Relaxed structures: Fm-3m NiSi2(110) on Pnma Ir2Si(010)

2 cells of NiSi2(110) on 1 of Ir2Si(010), with [001] along [100]; the film is strained by +0.6% and −2.0% in the plane and +0.9% along its normal. The learned potential PET-MAD placed the film on the substrate, for up to three pairs of terminations. DFT then relaxed up to 6 Å on each side of the interface, with the rest of the substrate held and the rest of the film rigid, and the same atoms of each slab alone.

The strained slab of Fm-3m NiSi2(110) alone (14 Ni and 28 Si atoms), relaxed in r2SCAN+rVV10:
42
Lattice="5.2647 0 0 0 7.6457 0 0 0 25.6" pbc="T T F"
Si 2.646 0.128 7.037
Si 5.14 0.13 7.035
Si 2.646 3.952 7.037
Si 5.14 3.951 7.036
Ni 1.261 2.041 7.119
Ni 1.26 5.864 7.118
Si 2.584 2.038 8.925
Si 5.203 2.038 8.925
Si 2.584 5.861 8.925
Si 5.203 5.861 8.926
Ni 3.894 0.127 9.077
Ni 3.894 3.95 9.078
Si 2.57 0.124 10.9
Si 5.218 0.124 10.9
Ni 1.262 2.036 10.885
Si 2.57 3.947 10.9
Si 5.218 3.947 10.9
Ni 1.262 5.859 10.885
Ni 3.894 0.122 12.803
Si 2.578 2.034 12.803
Si 5.211 2.034 12.803
Ni 3.894 3.945 12.803
Si 2.578 5.856 12.803
Si 5.211 5.856 12.803
Si 2.564 0.125 14.693
Si 5.223 0.125 14.694
Ni 1.261 2.035 14.699
Si 2.564 3.948 14.693
Si 5.223 3.947 14.694
Ni 1.261 5.858 14.699
Ni 3.892 0.128 16.507
Ni 3.892 3.95 16.507
Si 2.58 2.041 16.658
Si 5.202 2.04 16.657
Si 2.58 5.863 16.658
Si 5.202 5.862 16.657
Ni 1.257 2.052 18.46
Ni 1.257 5.874 18.46
Si 2.643 0.138 18.567
Si 5.132 0.138 18.572
Si 2.643 3.961 18.567
Si 5.132 3.961 18.572
